Orthorhombic CuZnAlBi2 from first principles

This crystal was modelled from CuPbAlAs2 (Pmmm; itself a randomly generated crystal) by replacing Pb by Zn, then replacing As by Bi.

How was it computed?
The geometry is from PBE (Quantum ESPRESSO, 45 Ry cutoff) under symmetry constraints. Values from r2SCAN (our DFT code) follow a separate relaxation.

Computing times, on virtual CPUs of a shared Intel Xeon (Granite Rapids) server
Method | k-points | One run
PBE (Quantum ESPRESSO) | 9×9×5 | 93 s on 6 CPUs
r2SCAN (our DFT code) | 9×9×5 | not given
One run is the wall time to compute the 5-atom cell from scratch, at fixed geometry with those k-points, plus any analysis of its bands, orbitals and charges, which differs between methods.

The cell's proportions changed by 68% as it relaxed. A machine-learned potential finds that this structure, once disturbed, distorts and gains at least 138 meV per atom. The density of states is a broadened average over interpolated bands, and can be 20% or more from the value at the Fermi level itself.

Where are the atoms?
The crystal is orthorhombic (Pmmm). Its primitive cell in POSCAR format:
CuZnAlBi2
1.0
3.9889 0 0
0 3.1043 0
0 0 9.5959
Al Cu Bi Zn
1 1 2 1
Direct
0.5 0.5 0
0.5 0.5 0.5
0 0.5 0.2211
0 0.5 0.7789
0 0 0.5

What does the calculation predict?
Formation energy (eV/atom): PBE gives 0.287, r2SCAN gives 0.342
Volume per atom (Å³): PBE gives 23.76, r2SCAN gives 23.17
Density of states at E_F (states/eV per atom): PBE gives 0.46, r2SCAN gives 0.41

It has no band gap in PBE. LDA in our DFT code has no result, as it relaxes the crystal to another structure. The machine-learned potential MACE-MPA-0 has no result, as it relaxes the crystal to another structure.

What is known of its stability?
At 0 K, local-orbital PBE+D3(BJ) in the program CP2K finds it unstable, with imaginary vibration at the zone centre (down to 113i cm⁻¹). In PBE it is unstable against its elements.